Relaxed structures from a DFT study of these cases:
- a 2-atom W cluster on TiN(111), with a full layer of O in the places of the next N
- a single W adatom on TiN(111), with a full layer of O in the places of the next N
- a 3-atom W cluster on TiN(111), with a full layer of O in the places of the next N
- a 4-atom W cluster on TiN(111), with a full layer of O in the places of the next N
- a 5-atom W cluster on TiN(111), with a full layer of O in the places of the next N
- a 6-atom W cluster on TiN(111), with a full layer of O in the places of the next N

They can include metastable forms and reference structures, such as a clean host or a free molecule. Learned potentials proposed many of the starting structures, and made any amorphous part.

A slab (N36O24Ti48W2, net moment 2 μB), relaxed in PBEsol with the first 48 atoms held:
110
Lattice="10.3475 0 0 -5.1737 8.9612 0 0 0 27.7" pbc="T T F"
O 1.725 0 2
O 6.898 0 2
O -0.862 1.494 2
O 4.311 1.494 2
O 1.725 2.987 2
O 6.898 2.987 2
O -0.862 4.481 2
O 4.311 4.481 2
O -3.449 5.974 2
O 1.725 5.974 2
O -0.862 7.468 2
O 4.311 7.468 2
Ti 3.449 0 2.95
Ti 8.623 0 2.95
Ti 0.862 1.494 2.95
Ti 6.036 1.494 2.95
Ti -1.725 2.987 2.95
Ti 3.449 2.987 2.95
Ti 0.862 4.481 2.95
Ti 6.036 4.481 2.95
Ti -1.725 5.974 2.95
Ti 3.449 5.974 2.95
Ti -4.312 7.468 2.95
Ti 0.862 7.468 2.95
N 0 0 4.17
N 5.174 0 4.17
N 2.587 1.494 4.17
N 7.761 1.494 4.17
N 0 2.987 4.17
N 5.174 2.987 4.17
N -2.587 4.481 4.17
N 2.587 4.481 4.17
N 0 5.974 4.17
N 5.174 5.974 4.17
N -2.587 7.468 4.17
N 2.587 7.468 4.17
Ti 1.725 0 5.389
Ti 6.898 0 5.389
Ti -0.862 1.494 5.389
Ti 4.311 1.494 5.389
Ti 1.725 2.987 5.389
Ti 6.898 2.987 5.389
Ti -0.862 4.481 5.389
Ti 4.311 4.481 5.389
Ti -3.449 5.974 5.389
Ti 1.725 5.974 5.389
Ti -0.862 7.468 5.389
Ti 4.311 7.468 5.389
N 3.448 -0.001 6.592
N 8.622 0.002 6.599
N 0.866 1.493 6.598
N 6.033 1.499 6.598
N -1.728 2.993 6.598
N 3.447 2.987 6.596
N 0.863 4.481 6.593
N 6.032 4.487 6.592
N -1.723 5.976 6.596
N 3.446 5.977 6.597
N -4.312 7.472 6.597
N 0.861 7.464 6.598
Ti 5.173 0.003 7.789
Ti 10.339 0.007 7.802
Ti 2.588 1.486 7.813
Ti 7.755 1.502 7.78
Ti -0.002 2.988 7.788
Ti 5.177 3.001 7.815
Ti 2.583 4.487 7.807
Ti 7.747 4.485 7.814
Ti 0.006 5.969 7.813
Ti 5.165 5.989 7.807
Ti -2.591 7.474 7.807
Ti 2.585 7.479 7.803
N 1.729 0.007 9.023
N 6.898 0.006 9.029
N 4.3 1.494 9.022
N 9.481 1.497 9.029
N 1.717 2.985 9.03
N 6.894 2.995 9.029
N -0.856 4.49 9.021
N 4.317 4.466 9.019
N -3.439 5.961 9.018
N 1.717 5.974 9.024
N -0.856 7.473 9.03
N 4.302 7.484 9.032
Ti 8.62 0.005 10.192
Ti 0.891 1.508 10.247
Ti 5.974 1.518 10.194
Ti -1.715 3.054 10.194
Ti 3.44 5.905 10.167
Ti -4.246 7.441 10.167
Ti 0.836 7.451 10.247
Ti 3.453 2.993 10.266
Ti 0.854 4.462 10.27
Ti 6.016 4.516 10.268
Ti -1.732 5.975 10.265
Ti -1.703 8.959 10.269
O 5.195 0.002 11.206
O 2.603 1.495 11.197
O -0.013 2.97 11.206
O 5.167 3.002 11.206
O 2.574 4.465 11.202
O 7.752 4.494 11.206
O -0.009 5.96 11.197
O -2.567 7.471 11.202
O 7.719 1.566 11.323
O 5.139 6.035 11.274
O 2.518 7.338 11.364
O -5.027 8.956 11.364
W 3.985 8.033 12.457
W 8.082 0.937 13.13

A slab (N36O24Ti48W2, net moment 2.8 μB), relaxed in RPBE with the first 48 atoms held:
110
Lattice="10.3475 0 0 -5.1737 8.9612 0 0 0 27.7" pbc="T T F"
O 1.725 0 2
O 6.898 0 2
O -0.862 1.494 2
O 4.311 1.494 2
O 1.725 2.987 2
O 6.898 2.987 2
O -0.862 4.481 2
O 4.311 4.481 2
O -3.449 5.974 2
O 1.725 5.974 2
O -0.862 7.468 2
O 4.311 7.468 2
Ti 3.449 0 2.95
Ti 8.623 0 2.95
Ti 0.862 1.494 2.95
Ti 6.036 1.494 2.95
Ti -1.725 2.987 2.95
Ti 3.449 2.987 2.95
Ti 0.862 4.481 2.95
Ti 6.036 4.481 2.95
Ti -1.725 5.974 2.95
Ti 3.449 5.974 2.95
Ti -4.312 7.468 2.95
Ti 0.862 7.468 2.95
N 0 0 4.17
N 5.174 0 4.17
N 2.587 1.494 4.17
N 7.761 1.494 4.17
N 0 2.987 4.17
N 5.174 2.987 4.17
N -2.587 4.481 4.17
N 2.587 4.481 4.17
N 0 5.974 4.17
N 5.174 5.974 4.17
N -2.587 7.468 4.17
N 2.587 7.468 4.17
Ti 1.725 0 5.389
Ti 6.898 0 5.389
Ti -0.862 1.494 5.389
Ti 4.311 1.494 5.389
Ti 1.725 2.987 5.389
Ti 6.898 2.987 5.389
Ti -0.862 4.481 5.389
Ti 4.311 4.481 5.389
Ti -3.449 5.974 5.389
Ti 1.725 5.974 5.389
Ti -0.862 7.468 5.389
Ti 4.311 7.468 5.389
N 3.453 0 6.642
N 8.619 0 6.638
N 0.863 1.49 6.647
N 6.038 1.49 6.638
N 3.452 2.989 6.647
N 8.621 2.984 6.642
N 0.859 4.482 6.647
N 6.033 4.479 6.647
N -1.722 5.972 6.647
N 3.447 5.978 6.642
N -4.311 7.471 6.647
N 0.864 7.471 6.638
Ti 5.18 0 7.879
Ti 10.325 0 7.884
Ti 2.584 1.492 7.876
Ti 7.758 1.488 7.878
Ti 0 2.99 7.876
Ti 5.185 2.968 7.883
Ti -2.585 4.482 7.876
Ti 2.589 4.479 7.876
Ti 0.011 5.994 7.884
Ti 5.174 5.971 7.876
Ti -2.59 7.469 7.876
Ti 2.584 7.473 7.879
N 1.733 0 9.139
N 6.898 0 9.126
N -0.847 1.508 9.12
N 4.292 1.499 9.121
N 1.724 2.987 9.141
N 6.903 3.007 9.12
N -0.866 4.474 9.139
N 4.307 4.488 9.139
N -3.449 5.974 9.141
N 1.73 5.954 9.121
N -0.882 7.462 9.121
N 4.326 7.454 9.121
Ti 8.674 0.001 10.281
Ti 6.011 1.538 10.28
Ti 0.837 7.424 10.281
Ti 3.481 0 10.397
Ti 0.876 1.491 10.407
Ti 3.446 3.001 10.406
Ti 8.608 2.961 10.396
Ti 0.853 4.471 10.406
Ti 6.026 4.492 10.407
Ti -1.728 5.962 10.406
Ti 3.433 6.001 10.396
Ti -4.298 7.472 10.405
O 0.003 0 11.362
O 2.586 1.498 11.361
O 0.004 2.985 11.361
O 5.173 2.99 11.362
O 2.583 4.478 11.361
O 7.757 4.483 11.361
O -0.002 5.971 11.362
O 5.178 5.976 11.362
O -2.587 7.463 11.361
O 5.144 0 11.567
O 7.776 1.52 11.567
O 2.602 7.441 11.567
W 6.899 0 12.536
W 1.726 8.96 14.817

A slab (N36O24Ti48W2, net moment 2.6 μB), relaxed in PBEsol with the first 48 atoms held:
110
Lattice="10.3475 0 0 -5.1737 8.9612 0 0 0 27.7" pbc="T T F"
O 1.725 0 2
O 6.898 0 2
O -0.862 1.494 2
O 4.311 1.494 2
O 1.725 2.987 2
O 6.898 2.987 2
O -0.862 4.481 2
O 4.311 4.481 2
O -3.449 5.974 2
O 1.725 5.974 2
O -0.862 7.468 2
O 4.311 7.468 2
Ti 3.449 0 2.95
Ti 8.623 0 2.95
Ti 0.862 1.494 2.95
Ti 6.036 1.494 2.95
Ti -1.725 2.987 2.95
Ti 3.449 2.987 2.95
Ti 0.862 4.481 2.95
Ti 6.036 4.481 2.95
Ti -1.725 5.974 2.95
Ti 3.449 5.974 2.95
Ti -4.312 7.468 2.95
Ti 0.862 7.468 2.95
N 0 0 4.17
N 5.174 0 4.17
N 2.587 1.494 4.17
N 7.761 1.494 4.17
N 0 2.987 4.17
N 5.174 2.987 4.17
N -2.587 4.481 4.17
N 2.587 4.481 4.17
N 0 5.974 4.17
N 5.174 5.974 4.17
N -2.587 7.468 4.17
N 2.587 7.468 4.17
Ti 1.725 0 5.389
Ti 6.898 0 5.389
Ti -0.862 1.494 5.389
Ti 4.311 1.494 5.389
Ti 1.725 2.987 5.389
Ti 6.898 2.987 5.389
Ti -0.862 4.481 5.389
Ti 4.311 4.481 5.389
Ti -3.449 5.974 5.389
Ti 1.725 5.974 5.389
Ti -0.862 7.468 5.389
Ti 4.311 7.468 5.389
N 3.453 0 6.596
N 8.618 0 6.593
N 0.863 1.49 6.6
N 6.038 1.489 6.593
N 3.453 2.989 6.601
N 8.621 2.984 6.596
N 0.859 4.483 6.6
N 6.032 4.479 6.6
N -1.721 5.972 6.6
N 3.447 5.977 6.596
N -4.311 7.472 6.6
N 0.865 7.472 6.593
Ti 5.178 0 7.803
Ti 10.328 0 7.806
Ti 2.585 1.492 7.797
Ti 7.758 1.489 7.802
Ti -0.001 2.989 7.797
Ti 5.183 2.97 7.806
Ti -2.585 4.481 7.797
Ti 2.589 4.48 7.797
Ti 0.009 5.991 7.806
Ti 5.173 5.972 7.797
Ti -2.588 7.469 7.797
Ti 2.584 7.472 7.803
N 1.732 0 9.031
N 6.898 0 9.02
N -0.848 1.51 9.014
N 4.291 1.498 9.014
N 1.724 2.987 9.03
N 6.905 3.008 9.014
N -0.866 4.474 9.031
N 4.308 4.487 9.031
N -3.449 5.974 9.03
N 1.731 5.954 9.014
N -0.883 7.463 9.014
N 4.326 7.452 9.014
Ti 8.681 0 10.153
Ti 6.007 1.544 10.153
Ti 0.833 7.418 10.153
Ti 3.478 0 10.264
Ti 0.874 1.492 10.266
Ti 3.446 2.998 10.265
Ti 8.609 2.963 10.264
Ti 0.855 4.473 10.265
Ti 6.029 4.49 10.266
Ti -1.728 5.964 10.265
Ti 3.435 5.999 10.264
Ti -4.301 7.47 10.265
O 0.006 0 11.195
O 2.586 1.498 11.191
O 0.004 2.986 11.191
O 5.171 2.992 11.195
O 2.584 4.478 11.191
O 7.757 4.484 11.191
O -0.003 5.969 11.195
O 5.178 5.976 11.191
O -2.588 7.463 11.191
O 5.136 0 11.376
O 7.779 1.526 11.376
O 2.606 7.435 11.376
W 6.898 0 12.305
W 6.898 0 14.548

A slab (N36O24Ti48W3), relaxed in r2SCAN+rVV10 with the first 48 atoms held:
111
Lattice="10.3475 0 0 -5.1737 8.9612 0 0 0 27.7" pbc="T T F"
O 1.725 0 2
O 6.898 0 2
O -0.862 1.494 2
O 4.311 1.494 2
O 1.725 2.987 2
O 6.898 2.987 2
O -0.862 4.481 2
O 4.311 4.481 2
O -3.449 5.974 2
O 1.725 5.974 2
O -0.862 7.468 2
O 4.311 7.468 2
Ti 3.449 0 2.95
Ti 8.623 0 2.95
Ti 0.862 1.494 2.95
Ti 6.036 1.494 2.95
Ti -1.725 2.987 2.95
Ti 3.449 2.987 2.95
Ti 0.862 4.481 2.95
Ti 6.036 4.481 2.95
Ti -1.725 5.974 2.95
Ti 3.449 5.974 2.95
Ti -4.312 7.468 2.95
Ti 0.862 7.468 2.95
N 0 0 4.17
N 5.174 0 4.17
N 2.587 1.494 4.17
N 7.761 1.494 4.17
N 0 2.987 4.17
N 5.174 2.987 4.17
N -2.587 4.481 4.17
N 2.587 4.481 4.17
N 0 5.974 4.17
N 5.174 5.974 4.17
N -2.587 7.468 4.17
N 2.587 7.468 4.17
Ti 1.725 0 5.389
Ti 6.898 0 5.389
Ti -0.862 1.494 5.389
Ti 4.311 1.494 5.389
Ti 1.725 2.987 5.389
Ti 6.898 2.987 5.389
Ti -0.862 4.481 5.389
Ti 4.311 4.481 5.389
Ti -3.449 5.974 5.389
Ti 1.725 5.974 5.389
Ti -0.862 7.468 5.389
Ti 4.311 7.468 5.389
N 8.621 0.004 6.611
N 0.865 1.495 6.609
N 6.035 1.491 6.612
N -1.722 2.987 6.612
N 3.453 2.987 6.611
N 0.865 4.479 6.61
N 6.035 4.482 6.612
N -1.727 5.97 6.611
N 3.449 5.978 6.61
N 0.859 7.466 6.61
N 6.033 7.469 6.61
N -1.725 8.958 6.61
Ti -0.003 0.008 7.822
Ti 2.593 1.492 7.82
Ti 7.753 1.505 7.838
Ti 0.006 2.986 7.835
Ti 5.188 2.986 7.838
Ti 2.595 4.482 7.822
Ti 7.753 4.468 7.838
Ti -0.003 5.966 7.821
Ti 5.17 5.979 7.835
Ti -2.592 7.461 7.821
Ti 2.582 7.472 7.82
Ti -0.004 8.955 7.836
N 1.725 0 9.068
N -0.854 1.488 9.056
N 4.303 1.489 9.057
N 1.712 2.987 9.06
N 6.898 2.986 9.072
N -0.853 4.486 9.056
N 4.302 4.485 9.056
N -3.449 5.985 9.056
N 1.724 5.974 9.068
N -0.856 7.479 9.059
N 4.317 7.457 9.06
N 1.725 8.952 9.057
Ti 6.023 1.471 10.226
Ti -1.695 2.987 10.214
Ti 3.389 2.988 10.237
Ti 6.021 4.507 10.214
Ti -1.693 6.029 10.234
Ti 3.48 8.91 10.237
Ti 3.45 0.011 10.315
Ti 0.854 1.49 10.315
Ti 0.853 4.484 10.314
Ti 3.451 5.965 10.315
Ti -4.304 7.462 10.314
Ti 0.871 7.474 10.315
O -0.001 0 11.255
O 7.788 1.445 11.335
O 2.587 1.494 11.255
O 0.003 2.987 11.268
O 5.118 2.987 11.335
O -2.559 4.528 11.328
O 2.587 4.48 11.255
O -0.002 5.974 11.257
O 5.172 5.976 11.268
O -2.586 7.465 11.257
O 2.587 7.468 11.255
O -0.001 8.959 11.268
W 7.595 1.875 13.291
W 5.587 3.034 13.291
W 7.591 4.186 13.294

A slab (N36O24Ti48W3, net moment 0.7 μB), relaxed in r2SCAN+rVV10 with the first 48 atoms held:
111
Lattice="10.3475 0 0 -5.1737 8.9612 0 0 0 27.7" pbc="T T F"
O 1.725 0 2
O 6.898 0 2
O -0.862 1.494 2
O 4.311 1.494 2
O 1.725 2.987 2
O 6.898 2.987 2
O -0.862 4.481 2
O 4.311 4.481 2
O -3.449 5.974 2
O 1.725 5.974 2
O -0.862 7.468 2
O 4.311 7.468 2
Ti 3.449 0 2.95
Ti 8.623 0 2.95
Ti 0.862 1.494 2.95
Ti 6.036 1.494 2.95
Ti -1.725 2.987 2.95
Ti 3.449 2.987 2.95
Ti 0.862 4.481 2.95
Ti 6.036 4.481 2.95
Ti -1.725 5.974 2.95
Ti 3.449 5.974 2.95
Ti -4.312 7.468 2.95
Ti 0.862 7.468 2.95
N 0 0 4.17
N 5.174 0 4.17
N 2.587 1.494 4.17
N 7.761 1.494 4.17
N 0 2.987 4.17
N 5.174 2.987 4.17
N -2.587 4.481 4.17
N 2.587 4.481 4.17
N 0 5.974 4.17
N 5.174 5.974 4.17
N -2.587 7.468 4.17
N 2.587 7.468 4.17
Ti 1.725 0 5.389
Ti 6.898 0 5.389
Ti -0.862 1.494 5.389
Ti 4.311 1.494 5.389
Ti 1.725 2.987 5.389
Ti 6.898 2.987 5.389
Ti -0.862 4.481 5.389
Ti 4.311 4.481 5.389
Ti -3.449 5.974 5.389
Ti 1.725 5.974 5.389
Ti -0.862 7.468 5.389
Ti 4.311 7.468 5.389
N 3.454 0.001 6.61
N 8.623 0 6.605
N 0.866 1.493 6.612
N 6.035 1.498 6.612
N 3.448 2.987 6.614
N 8.62 2.99 6.612
N 0.859 4.477 6.611
N 6.034 4.484 6.61
N -1.724 5.974 6.614
N 3.446 5.972 6.612
N -4.308 7.469 6.612
N 0.861 7.464 6.612
Ti 5.187 0.001 7.837
Ti 10.338 0 7.82
Ti 2.588 1.486 7.837
Ti 7.765 1.485 7.822
Ti -0.008 2.976 7.836
Ti 5.178 2.993 7.835
Ti 2.579 4.484 7.836
Ti 7.753 4.48 7.836
Ti 0.006 5.97 7.838
Ti 5.168 5.984 7.833
Ti -2.586 7.476 7.836
Ti 2.59 7.476 7.821
N 4.314 7.463 9.05
N 1.727 0.001 9.063
N 6.892 0.001 9.052
N -0.86 1.5 9.051
N 4.297 1.493 9.067
N 1.73 2.998 9.067
N 6.897 2.99 9.063
N -0.855 4.492 9.067
N 4.32 4.468 9.065
N 1.723 5.972 9.063
N 6.905 5.961 9.065
N -0.875 7.469 9.067
Ti 8.622 0.002 10.145
Ti 0.895 1.527 10.245
Ti 5.994 1.506 10.244
Ti -1.714 3.032 10.245
Ti 3.46 5.928 10.239
Ti -4.277 7.434 10.239
Ti 0.818 7.456 10.245
Ti 3.466 0 10.331
Ti 3.45 2.987 10.316
Ti 0.854 4.468 10.33
Ti 6.027 4.497 10.334
Ti -1.724 5.974 10.314
O 5.191 0.001 11.265
O 2.582 1.484 11.267
O -0.009 2.971 11.265
O 5.181 2.991 11.265
O 2.58 4.487 11.266
O 7.753 4.476 11.264
O 0.01 5.973 11.268
O 5.166 5.988 11.265
O -2.59 7.477 11.266
O 7.747 1.518 11.362
O 2.59 7.453 11.356
O -5.162 8.951 11.356
W 7.984 1.112 13.305
W 2.807 7.76 13.307
W 4.814 8.917 13.306

A slab (N36O24Ti48W3, net moment 0.1 μB), relaxed in r2SCAN+rVV10 with the first 48 atoms held:
111
Lattice="10.3475 0 0 -5.1737 8.9612 0 0 0 27.7" pbc="T T F"
O 1.725 0 2
O 6.898 0 2
O -0.862 1.494 2
O 4.311 1.494 2
O 1.725 2.987 2
O 6.898 2.987 2
O -0.862 4.481 2
O 4.311 4.481 2
O -3.449 5.974 2
O 1.725 5.974 2
O -0.862 7.468 2
O 4.311 7.468 2
Ti 3.449 0 2.95
Ti 8.623 0 2.95
Ti 0.862 1.494 2.95
Ti 6.036 1.494 2.95
Ti -1.725 2.987 2.95
Ti 3.449 2.987 2.95
Ti 0.862 4.481 2.95
Ti 6.036 4.481 2.95
Ti -1.725 5.974 2.95
Ti 3.449 5.974 2.95
Ti -4.312 7.468 2.95
Ti 0.862 7.468 2.95
N 0 0 4.17
N 5.174 0 4.17
N 2.587 1.494 4.17
N 7.761 1.494 4.17
N 0 2.987 4.17
N 5.174 2.987 4.17
N -2.587 4.481 4.17
N 2.587 4.481 4.17
N 0 5.974 4.17
N 5.174 5.974 4.17
N -2.587 7.468 4.17
N 2.587 7.468 4.17
Ti 1.725 0 5.389
Ti 6.898 0 5.389
Ti -0.862 1.494 5.389
Ti 4.311 1.494 5.389
Ti 1.725 2.987 5.389
Ti 6.898 2.987 5.389
Ti -0.862 4.481 5.389
Ti 4.311 4.481 5.389
Ti -3.449 5.974 5.389
Ti 1.725 5.974 5.389
Ti -0.862 7.468 5.389
Ti 4.311 7.468 5.389
N 3.452 0.002 6.608
N 0.86 1.489 6.609
N 6.037 1.495 6.608
N -1.723 2.987 6.611
N 3.444 2.983 6.613
N 0.86 4.472 6.616
N 6.038 4.481 6.608
N -1.723 5.974 6.609
N 3.444 5.97 6.612
N 0.86 7.471 6.612
N 6.035 7.466 6.607
N 3.444 8.96 6.611
Ti 5.175 0.008 7.831
Ti 2.574 1.485 7.844
Ti 7.757 1.493 7.839
Ti 0.001 2.97 7.846
Ti 5.167 2.988 7.811
Ti -2.588 4.482 7.824
Ti 2.584 4.476 7.819
Ti 0.004 5.967 7.811
Ti 5.163 5.968 7.818
Ti -2.59 7.468 7.82
Ti 2.582 7.455 7.823
Ti 5.165 8.951 7.824
N -3.435 5.968 9.042
N 1.734 0.011 9.056
N 6.884 0.006 9.051
N -0.857 1.512 9.057
N 4.316 1.484 9.06
N 1.712 2.978 9.068
N 6.894 2.989 9.065
N -0.862 4.479 9.068
N 4.305 4.485 9.058
N 1.723 5.969 9.066
N -0.857 7.464 9.063
N 4.302 7.457 9.052
Ti 8.606 0.066 10.197
Ti 3.442 2.942 10.232
Ti -4.25 7.476 10.19
Ti 3.445 0.007 10.325
Ti 0.844 1.462 10.308
Ti 6.02 1.519 10.314
Ti -1.714 2.984 10.327
Ti 0.85 4.463 10.284
Ti 6.061 4.462 10.256
Ti -1.699 5.971 10.32
Ti 3.455 5.99 10.254
Ti 0.849 7.483 10.282
O 5.162 0.012 11.244
O 7.748 1.507 11.247
O -2.576 4.487 11.237
O 0.014 5.976 11.243
O -2.57 7.461 11.235
O 2.581 1.476 11.255
O -0.008 2.969 11.257
O 5.143 3.036 11.29
O 5.303 5.994 11.317
O 2.574 4.412 11.368
O 2.523 7.579 11.354
O 5.103 8.809 11.391
W 4.042 7.151 12.563
W 3.651 4.847 13.08
W 2.793 6.291 14.488

A slab (N36O24Ti48W3, net moment 0.1 μB), relaxed in r2SCAN+rVV10 with the first 48 atoms held:
111
Lattice="10.3475 0 0 -5.1737 8.9612 0 0 0 27.7" pbc="T T F"
O 1.725 0 2
O 6.898 0 2
O -0.862 1.494 2
O 4.311 1.494 2
O 1.725 2.987 2
O 6.898 2.987 2
O -0.862 4.481 2
O 4.311 4.481 2
O -3.449 5.974 2
O 1.725 5.974 2
O -0.862 7.468 2
O 4.311 7.468 2
Ti 3.449 0 2.95
Ti 8.623 0 2.95
Ti 0.862 1.494 2.95
Ti 6.036 1.494 2.95
Ti -1.725 2.987 2.95
Ti 3.449 2.987 2.95
Ti 0.862 4.481 2.95
Ti 6.036 4.481 2.95
Ti -1.725 5.974 2.95
Ti 3.449 5.974 2.95
Ti -4.312 7.468 2.95
Ti 0.862 7.468 2.95
N 0 0 4.17
N 5.174 0 4.17
N 2.587 1.494 4.17
N 7.761 1.494 4.17
N 0 2.987 4.17
N 5.174 2.987 4.17
N -2.587 4.481 4.17
N 2.587 4.481 4.17
N 0 5.974 4.17
N 5.174 5.974 4.17
N -2.587 7.468 4.17
N 2.587 7.468 4.17
Ti 1.725 0 5.389
Ti 6.898 0 5.389
Ti -0.862 1.494 5.389
Ti 4.311 1.494 5.389
Ti 1.725 2.987 5.389
Ti 6.898 2.987 5.389
Ti -0.862 4.481 5.389
Ti 4.311 4.481 5.389
Ti -3.449 5.974 5.389
Ti 1.725 5.974 5.389
Ti -0.862 7.468 5.389
Ti 4.311 7.468 5.389
N 8.624 0.005 6.611
N 0.863 1.492 6.608
N 6.036 1.5 6.612
N -1.72 2.988 6.611
N 3.448 2.994 6.613
N 0.862 4.478 6.608
N 6.029 4.487 6.616
N -1.725 5.973 6.608
N 3.446 5.978 6.609
N 0.861 7.47 6.607
N 6.035 7.466 6.61
N -1.725 8.959 6.608
Ti 0.004 0.003 7.841
Ti 5.174 0.012 7.817
Ti 2.591 1.499 7.81
Ti 7.752 1.505 7.824
Ti 0.006 2.982 7.83
Ti 5.17 2.993 7.819
Ti 2.585 4.496 7.845
Ti 7.751 4.479 7.81
Ti 0.002 5.976 7.819
Ti 5.158 5.982 7.845
Ti -2.584 7.468 7.824
Ti 2.583 7.481 7.823
N -0.875 7.458 9.042
N 1.729 0.002 9.065
N 6.894 0.014 9.052
N -0.85 1.504 9.051
N 4.318 1.498 9.058
N 1.715 2.989 9.06
N 6.895 2.992 9.066
N -0.869 4.478 9.063
N 4.309 4.497 9.068
N 1.728 5.961 9.056
N 6.896 5.975 9.068
N 4.324 7.455 9.058
Ti 3.415 3.016 10.234
Ti 0.838 7.411 10.189
Ti 3.514 8.945 10.197
Ti 0.892 1.497 10.311
Ti 6.047 1.482 10.255
Ti -1.704 2.991 10.283
Ti 0.871 4.481 10.327
Ti 6.027 4.501 10.282
Ti -1.741 5.953 10.322
Ti 3.433 6.006 10.307
Ti 6.026 7.462 10.329
Ti -1.758 8.95 10.253
O 0.018 0.004 11.248
O 0.017 2.993 11.244
O 7.756 4.468 11.243
O -0.016 5.963 11.235
O -2.588 7.454 11.236
O 2.646 1.496 11.291
O 2.575 4.494 11.255
O 5.163 5.99 11.258
O -0.05 8.839 11.315
O 7.893 1.497 11.358
O 5.119 3.034 11.368
O 2.489 7.606 11.392
W 6.76 0.388 12.556
W 4.951 1.869 13.071
W 6.619 1.888 14.491

A slab (N36O24Ti48W3), relaxed in r2SCAN+rVV10 with the first 48 atoms held:
111
Lattice="10.3475 0 0 -5.1737 8.9612 0 0 0 27.7" pbc="T T F"
O 1.725 0 2
O 6.898 0 2
O -0.862 1.494 2
O 4.311 1.494 2
O 1.725 2.987 2
O 6.898 2.987 2
O -0.862 4.481 2
O 4.311 4.481 2
O -3.449 5.974 2
O 1.725 5.974 2
O -0.862 7.468 2
O 4.311 7.468 2
Ti 3.449 0 2.95
Ti 8.623 0 2.95
Ti 0.862 1.494 2.95
Ti 6.036 1.494 2.95
Ti -1.725 2.987 2.95
Ti 3.449 2.987 2.95
Ti 0.862 4.481 2.95
Ti 6.036 4.481 2.95
Ti -1.725 5.974 2.95
Ti 3.449 5.974 2.95
Ti -4.312 7.468 2.95
Ti 0.862 7.468 2.95
N 0 0 4.17
N 5.174 0 4.17
N 2.587 1.494 4.17
N 7.761 1.494 4.17
N 0 2.987 4.17
N 5.174 2.987 4.17
N -2.587 4.481 4.17
N 2.587 4.481 4.17
N 0 5.974 4.17
N 5.174 5.974 4.17
N -2.587 7.468 4.17
N 2.587 7.468 4.17
Ti 1.725 0 5.389
Ti 6.898 0 5.389
Ti -0.862 1.494 5.389
Ti 4.311 1.494 5.389
Ti 1.725 2.987 5.389
Ti 6.898 2.987 5.389
Ti -0.862 4.481 5.389
Ti 4.311 4.481 5.389
Ti -3.449 5.974 5.389
Ti 1.725 5.974 5.389
Ti -0.862 7.468 5.389
Ti 4.311 7.468 5.389
N 8.622 0.003 6.614
N 0.867 1.486 6.611
N 6.04 1.499 6.608
N -1.722 2.99 6.615
N 3.452 2.984 6.615
N 0.867 4.476 6.608
N 6.041 4.488 6.611
N -1.728 5.977 6.605
N 3.448 5.972 6.614
N 0.851 7.468 6.604
N 6.035 7.468 6.614
N -1.728 8.959 6.605
Ti 5.17 0.013 7.801
Ti 2.595 1.486 7.819
Ti 7.762 1.506 7.849
Ti 0.016 2.969 7.821
Ti 5.19 3.006 7.821
Ti -2.579 4.488 7.818
Ti 2.588 4.469 7.849
Ti -0.003 5.961 7.801
Ti 5.17 5.981 7.823
Ti -2.589 7.468 7.83
Ti 2.559 7.468 7.799
Ti 5.17 8.954 7.823
N 1.715 0.007 9.039
N 6.916 0.01 9.046
N 1.743 5.964 9.046
N 6.888 5.968 9.038
N -0.84 7.468 8.996
N 4.311 1.491 9.068
N 9.466 1.507 9.06
N 1.722 2.993 9.063
N 6.896 2.981 9.062
N -0.862 4.484 9.068
N 4.292 4.468 9.06
N 4.321 7.468 9.076
Ti 0.808 1.551 10.213
Ti 5.983 4.425 10.212
Ti -1.741 6.022 10.242
Ti 0.915 7.468 10.188
Ti -1.74 8.914 10.242
Ti 8.65 0.002 10.325
Ti 6.025 1.462 10.323
Ti 3.429 2.974 10.3
Ti 8.603 3.002 10.3
Ti 0.852 4.513 10.322
Ti 3.478 5.973 10.323
Ti -4.215 7.469 10.343
O 7.755 1.494 11.237
O -0.011 3.012 11.24
O 5.163 2.963 11.239
O 2.582 4.481 11.237
O 2.6 7.468 11.227
O -0.011 0.049 11.292
O 5.165 5.926 11.294
O 2.516 1.437 11.432
O 7.689 4.537 11.431
O 0.074 5.977 11.354
O 0.075 8.959 11.352
W -1.12 7.465 12.325
W -3.201 6.179 12.551
W -3.196 8.759 12.554
O -4.165 7.47 13.575
